Relaxed point defects in CaThGe3O9 (R-3)

Each is one defect in a periodic cell, named by the atoms that it adds and removes. Nearby atoms may have rearranged, and its site needn't be the most stable one. Unless it was free, the lattice is the bulk crystal's, which may come from another functional.

One O vacancy (Ca8Ge24O71Th8), relaxed in r2SCAN:
111
Lattice="10.0642 0 0 -5.0321 8.7159 0 20.1284 -11.6211 15.0751" pbc="T T T"
Ge 2.56 1.442 0.019
Ge 7.595 1.503 0.02
Ge 0.068 2.907 0.032
Ge 5.05 2.904 0.037
O 1.832 0.007 1.009
O 6.942 0.06 1.019
O 4.168 1.568 1.021
O 9.18 1.617 1.041
O 1.656 2.768 1.039
O 6.669 2.817 1.038
O 4.359 4.351 1.045
O 6.559 5.992 1.041
O 4.036 7.06 1.036
O -0.599 4.355 1.072
O 1.509 6.101 1.065
O -1.009 7.045 1.068
Th 5.128 -0.09 2.496
Th 10.036 -0.1 2.491
Th 2.454 4.491 2.471
Th 7.583 4.466 2.538
O 3.308 0.271 3.658
O 10.946 1.566 3.814
O 8.48 -2.729 3.942
O 10.969 -1.634 3.892
O 8.099 -0.03 3.885
O 5.881 1.641 3.928
O 3.381 3.001 3.95
O 5.966 -1.715 4.001
O 8.417 2.767 3.95
O 10.704 4.256 3.965
O 5.762 4.368 3.977
O 13.495 -2.733 4.116
Ge 12.648 1.526 4.693
Ge 10.072 -2.859 4.945
Ge 7.465 1.408 4.916
Ge 15.152 -3.006 5.049
Ge 10.001 2.778 4.998
Ge 5.056 2.967 5.04
Ge 7.549 -1.483 5.098
Ge 12.627 -1.428 5.279
O 9.15 -1.596 6.046
O 6.885 -0.02 6.046
O 8.997 1.554 6.008
O 14.005 1.782 5.975
O 11.511 2.152 6.042
O 9.516 -4.281 6.071
O 16.742 -2.823 6.09
O 6.566 2.609 6.098
O 14.692 -4.503 6.154
O 11.511 -2.649 6.176
O 14.263 -1.91 6.287
Ca 17.581 -4.797 6.906
Ca 10.491 0.095 6.864
Ca 14.939 0.106 7.041
Ca 12.64 -4.33 7.087
Ca 9.879 -2.886 7.999
Ca 7.626 1.315 7.969
Ca 15.345 -2.903 8.086
O 18.702 -5.366 8.932
O 13.65 -0.318 8.934
O 10.443 1.366 8.9
O 13.493 -5.581 9.031
O 16.143 -4.773 8.993
O 11.124 -4.492 9.037
O 13.267 -2.973 9.048
O 17.961 -2.927 8.988
O 11.089 -1.22 8.958
O 16.102 -1.061 9.007
O 8.592 -0.381 8.983
O 15.66 1.49 9.019
Ca 12.576 1.517 9.229
Ge 15.03 -5.859 10.017
Ge 20.2 -5.717 10.017
Ge 12.642 -1.506 9.981
Ge 17.614 -4.335 10.143
Ge 17.592 -1.451 10.052
Ge 10.049 -0.069 10.073
Ge 15.134 0.042 10.136
Ge 12.619 -4.348 10.163
O 19.329 -7.211 11.03
O 11.729 -0.058 10.991
O 14.433 -7.306 11.112
O 16.774 -5.814 11.051
O 19.226 -4.443 11.129
O 19.209 -1.352 11.135
O 14.19 -1.263 11.129
O 21.71 -5.648 11.173
O 14.233 -4.556 11.159
O 11.974 -2.858 11.159
O 16.885 -2.909 11.15
O 16.712 -0.126 11.169
Th 22.691 -7.28 12.623
Th 15.074 -2.851 12.62
Th 20.155 -2.872 12.619
Th 17.585 -7.323 12.696
O 21.119 -9.968 14.017
O 26.181 -9.905 13.987
O 18.635 -8.895 14.019
O 23.629 -8.922 14.012
O 20.79 -7.231 14.032
O 25.744 -7.24 14.009
O 18.516 -5.665 14.026
O 23.531 -5.627 14.02
O 16.001 -4.531 14.002
O 21.022 -4.494 14.027
O 18.266 -2.932 14.017
O 23.275 -2.892 14.003
Ge 22.617 -4.319 15.045
Ge 20.094 -5.801 15.07
Ge 25.122 -5.812 15.07
Ge 17.573 -4.351 15.07
